Ba3Mg3AsN2H3 (R3)

This crystal was derived from BaBePH (P3m1; itself a constructed crystal) by replacing 33.3% of the P by As in an ordered pattern, then replacing Be by Mg, then replacing P by N.

Our DFT code relaxed the cell in HSE06, with our DFT code's soft PAW datasets, plane waves to 420 eV, Gaussian smearing of 0.02 eV, and energies, forces and stresses corrected to twice the k-points along each axis by r2SCAN's change. A copy was also relaxed with r2SCAN (our DFT code) and the machine-learned potential MACE-MPA-0.

Computing times, on virtual CPUs of a shared AMD EPYC server
Method | k-points | One run
HSE06 (our DFT code) | 3×3×3 | 61 s on 1 CPU
r2SCAN (our DFT code) | 4×4×4 | 39 s on 1 CPU
TM (VASP) | 4×4×4 | not given
LAK (VASP) | 4×4×4 | not given
HISS (our DFT code) | 3×3×3 | 95 s on 1 CPU
MACE-MPA-0 | n/a | under 1 s on 1 CPU
One run is the wall time to compute the 12-atom cell from scratch, at fixed geometry with those k-points, plus any analysis of its bands, orbitals and charges, which differs between methods. Semilocal runs correct the energies, forces and stresses of HSE06 (our DFT code) and HISS (our DFT code) for a coarse k-mesh, and a single run's time leaves them out.

The cell's proportions changed by 30% as it relaxed.

Band gap (eV): HSE06 gives 2.10, r2SCAN gives 1.65
Formation energy (eV/atom): HSE06 gives −0.567, r2SCAN gives −0.667, MACE-MPA-0 gives −0.523
Volume per atom (Å³): HSE06 gives 18.87, r2SCAN gives 18.90, MACE-MPA-0 gives 19.26
Bulk modulus (GPa): MACE-MPA-0 gives 43
Harmonic-mean electron mass (m_e): r2SCAN gives 0.516

In HSE06 the gap is direct.

At 0 K, HSE06 finds no imaginary vibration at the zone centre.

The crystal is trigonal (R3). Its primitive cell in extended XYZ format, in Å:
12
Lattice="3.9329 0 5.6355 -1.9664 3.406 5.6355 -1.9664 -3.406 5.6355" pbc="T T T"
H -2.242 -1.097 6.442
H 0.105 2.013 6.442
H 2.138 -0.916 6.442
Mg -2.33 -0.981 8.316
Mg 0.048 1.879 8.316
Mg 2.281 -0.898 8.316
As 0 -2.271 8.592
N 1.966 1.135 9.196
N -1.966 1.135 9.073
Ba -3.759 0.014 10.895
Ba -0.075 -0.158 5.26
Ba -0.099 0.144 10.895